Relaxed structures from a DFT study of these cases:
- pseudomorphic V on Pd(111)
- V (Im-3m)

They can include metastable forms and reference structures, such as a clean host or a free molecule. Learned potentials proposed many of the starting structures, and made any amorphous part.

Whole layers (Pd8V, net moment 1.2 μB), relaxed in r2SCAN+rVV10 with the first 2 atoms held:
9
Lattice="2.7509 0 0 1.3755 2.3824 0 0 0 37.7" pbc="T T F"
Pd 1.375 0.794 2
Pd 2.751 1.588 4.246
Pd 0 0 6.485
Pd 1.375 0.794 8.734
Pd 2.751 1.588 10.982
Pd 0 0 13.236
Pd 1.375 0.794 15.503
Pd 2.751 1.588 17.815
V 2.751 0 19.86

Whole layers (Pd8V, net moment 1.2 μB), relaxed in r2SCAN+rVV10 with the first 2 atoms held:
9
Lattice="2.7509 0 0 1.3755 2.3824 0 0 0 37.7" pbc="T T F"
Pd 1.375 0.794 2
Pd 2.751 1.588 4.246
Pd 1.376 2.382 6.486
Pd 1.378 0.793 8.734
Pd 2.754 1.586 10.982
Pd 1.38 2.38 13.236
Pd 1.381 0.791 15.503
Pd 2.758 1.584 17.809
V 1.382 0.79 19.853

Whole layers (Pd8V, net moment 0.5 μB), relaxed in PBEsol with the first 2 atoms held:
9
Lattice="2.7403 0 0 1.3701 2.3732 0 0 0 37.5545" pbc="T T F"
Pd 1.37 0.791 1.992
Pd 2.74 1.582 4.23
Pd 0 0 6.459
Pd 1.37 0.791 8.693
Pd 2.74 1.582 10.927
Pd 0 0 13.169
Pd 1.37 0.791 15.425
Pd 2.74 1.582 17.735
V 0 0 19.758

Whole layers (Pd8V, net moment 0.8 μB), relaxed in rev-vdW-DF2 with the first 2 atoms held:
9
Lattice="2.769 0 0 1.3845 2.3981 0 0 0 37.9481" pbc="T T F"
Pd 1.385 0.799 2.013
Pd 2.769 1.599 4.274
Pd 0 0 6.527
Pd 1.385 0.799 8.785
Pd 2.769 1.599 11.042
Pd 0 0 13.308
Pd 1.384 0.799 15.59
Pd 2.769 1.599 17.924
V 0 0 19.958

Whole layers (Pd8V, net moment 1.5 μB), relaxed in RPBE with the first 2 atoms held:
9
Lattice="2.8144 0 0 1.4072 2.4373 0 0 0 38.5694" pbc="T T F"
Pd 1.407 0.812 2.046
Pd 2.814 1.625 4.344
Pd 1.408 2.437 6.633
Pd 1.408 0.812 8.931
Pd 2.815 1.624 11.228
Pd 1.408 2.437 13.532
Pd 1.409 0.812 15.853
Pd 2.816 1.624 18.236
V 1.409 2.436 20.284

Whole layers (Pd8V2, net moment 4.2 μB), relaxed in r2SCAN+rVV10 with the first 2 atoms held:
10
Lattice="2.7509 0 0 1.3755 2.3824 0 0 0 37.7" pbc="T T F"
Pd 1.375 0.794 2
Pd 2.751 1.588 4.246
Pd 0 0.001 6.486
Pd 1.376 0.795 8.734
Pd 2.752 1.591 10.983
Pd 2.752 0.005 13.236
Pd 1.377 0.802 15.502
Pd 2.753 1.586 17.821
V 1.377 2.374 19.894
V 1.377 0.006 21.836

Whole layers (Pd8V2, net moment 4.2 μB), relaxed in r2SCAN+rVV10 with the first 2 atoms held:
10
Lattice="2.7509 0 0 1.3755 2.3824 0 0 0 37.7" pbc="T T F"
Pd 1.375 0.794 2
Pd 2.751 1.588 4.246
Pd 0.001 0 6.486
Pd 1.377 0.794 8.735
Pd 2.753 1.589 10.983
Pd 0.003 0.001 13.235
Pd 1.38 0.796 15.503
Pd 2.766 1.596 17.822
V 0.019 0.01 19.893
V 2.07 1.193 21.837

Whole layers (Pd8V2), relaxed in PBEsol with the first 2 atoms held:
10
Lattice="2.7403 0 0 1.3701 2.3732 0 0 0 37.5545" pbc="T T F"
Pd 1.37 0.791 1.992
Pd 2.74 1.582 4.23
Pd 2.741 0.003 6.46
Pd 1.371 0.797 8.693
Pd 2.742 1.592 10.928
Pd 2.743 0.013 13.169
Pd 1.373 0.803 15.421
Pd 2.744 1.579 17.725
V 1.374 2.364 19.797
V 2.744 2.372 21.744

Whole layers (Pd8V2, net moment 0.3 μB), relaxed in rev-vdW-DF2 with the first 2 atoms held:
10
Lattice="2.769 0 0 1.3845 2.3981 0 0 0 37.9481" pbc="T T F"
Pd 1.385 0.799 2.013
Pd 2.769 1.599 4.274
Pd 1.384 2.397 6.527
Pd 1.384 0.799 8.784
Pd 2.769 1.599 11.043
Pd 2.769 0 13.307
Pd 1.384 0.796 15.584
Pd 2.769 1.578 17.913
V 1.384 2.37 19.998
V 2.769 2.378 21.939

Whole layers (Pd8V2, net moment 2.8 μB), relaxed in RPBE with the first 2 atoms held:
10
Lattice="2.8144 0 0 1.4072 2.4373 0 0 0 38.5694" pbc="T T F"
Pd 1.407 0.812 2.046
Pd 2.814 1.625 4.344
Pd 1.407 2.437 6.633
Pd 1.407 0.812 8.93
Pd 2.814 1.625 11.228
Pd 2.815 0.002 13.531
Pd 1.407 0.812 15.847
Pd 2.815 1.608 18.222
V 1.408 2.415 20.33
V 2.815 2.427 22.288

Whole layers (Pd8V3, net moment 1.5 μB), relaxed in r2SCAN+rVV10 with the first 2 atoms held:
11
Lattice="2.7509 0 0 1.3755 2.3824 0 0 0 37.7" pbc="T T F"
Pd 1.375 0.794 2
Pd 2.751 1.588 4.246
Pd 0.001 0.001 6.486
Pd 1.378 0.795 8.734
Pd 2.755 1.59 10.983
Pd 0.005 0.003 13.236
Pd 1.382 0.8 15.504
Pd 2.758 1.598 17.826
V 1.383 2.38 19.89
V 1.383 0.028 21.955
V 2.759 0.045 23.914

Whole layers (Pd8V3), relaxed in PBEsol with the first 2 atoms held:
11
Lattice="2.7403 0 0 1.3701 2.3732 0 0 0 37.5545" pbc="T T F"
Pd 1.37 0.791 1.992
Pd 2.74 1.582 4.23
Pd 2.74 0.001 6.46
Pd 1.37 0.792 8.693
Pd 2.74 1.583 10.927
Pd 2.74 0.001 13.169
Pd 1.369 0.793 15.423
Pd 2.739 1.586 17.731
V 1.368 2.37 19.793
V 1.368 0.018 21.844
V 2.738 0.022 23.771

Whole layers (Pd8V3, net moment 0.2 μB), relaxed in rev-vdW-DF2 with the first 2 atoms held:
11
Lattice="2.769 0 0 1.3845 2.3981 0 0 0 37.9481" pbc="T T F"
Pd 1.385 0.799 2.013
Pd 2.769 1.599 4.274
Pd 4.153 2.397 6.527
Pd 1.383 0.798 8.784
Pd 2.766 1.596 11.042
Pd 4.15 2.395 13.308
Pd 1.38 0.796 15.586
Pd 2.763 1.596 17.92
V 4.147 2.39 19.992
V 1.377 0.014 22.043
V 2.761 0.02 23.97

Whole layers (Pd8V3, net moment 1.2 μB), relaxed in RPBE with the first 2 atoms held:
11
Lattice="2.8144 0 0 1.4072 2.4373 0 0 0 38.5694" pbc="T T F"
Pd 1.407 0.812 2.046
Pd 2.814 1.625 4.344
Pd 1.407 2.437 6.633
Pd 1.406 0.811 8.93
Pd 2.813 1.623 11.227
Pd 1.406 2.435 13.531
Pd 1.406 0.811 15.849
Pd 2.813 1.626 18.229
V 1.405 2.433 20.323
V 1.405 0.024 22.404
V 2.812 0.034 24.366

Whole layers (Pd8V, net moment 2.4 μB), relaxed in r2SCAN+rVV10 with the first 2 atoms held:
9
Lattice="2.7509 0 0 1.3755 2.3824 0 0 0 37.7" pbc="T T F"
Pd 1.375 0.794 2
Pd 2.751 1.588 4.246
Pd 0 0 6.485
Pd 1.375 0.794 8.732
Pd 2.751 1.588 10.983
Pd 0 0 13.253
Pd 1.375 0.794 15.562
V 2.751 1.588 17.64
Pd 0 0 19.707

Whole layers (Pd8V, net moment 2.3 μB), relaxed in r2SCAN+rVV10 with the first 2 atoms held:
9
Lattice="2.7509 0 0 1.3755 2.3824 0 0 0 37.7" pbc="T T F"
Pd 1.375 0.794 2
Pd 2.751 1.588 4.246
Pd 0 0 6.485
Pd 1.375 0.794 8.732
Pd 2.751 1.588 10.983
Pd 2.751 0 13.253
Pd 1.375 0.794 15.564
V 2.751 1.589 17.627
Pd 1.375 0.794 19.674

Whole layers (Pd8V), relaxed in PBEsol with the first 2 atoms held:
9
Lattice="2.7403 0 0 1.3701 2.3732 0 0 0 37.5545" pbc="T T F"
Pd 1.37 0.791 1.992
Pd 2.74 1.582 4.23
Pd 0 0 6.458
Pd 1.37 0.791 8.693
Pd 2.74 1.582 10.932
Pd 0 0 13.188
Pd 1.37 0.791 15.488
V 2.741 1.582 17.548
Pd 1.37 0.791 19.585

Whole layers (Pd8V), relaxed in rev-vdW-DF2 with the first 2 atoms held:
9
Lattice="2.769 0 0 1.3845 2.3981 0 0 0 37.9481" pbc="T T F"
Pd 1.385 0.799 2.013
Pd 2.769 1.599 4.274
Pd 0 0 6.526
Pd 1.385 0.799 8.783
Pd 2.769 1.599 11.046
Pd 0 0 13.325
Pd 1.384 0.799 15.65
V 2.769 1.599 17.719
Pd 1.384 0.799 19.768

Whole layers (Pd8V, net moment 1.7 μB), relaxed in RPBE with the first 2 atoms held:
9
Lattice="2.8144 0 0 1.4072 2.4373 0 0 0 38.5694" pbc="T T F"
Pd 1.407 0.812 2.046
Pd 2.814 1.625 4.344
Pd 0 0 6.631
Pd 1.407 0.813 8.928
Pd 2.814 1.625 11.229
Pd 2.814 0.001 13.548
Pd 1.406 0.813 15.917
V 2.813 1.626 18.004
Pd 1.406 0.813 20.077
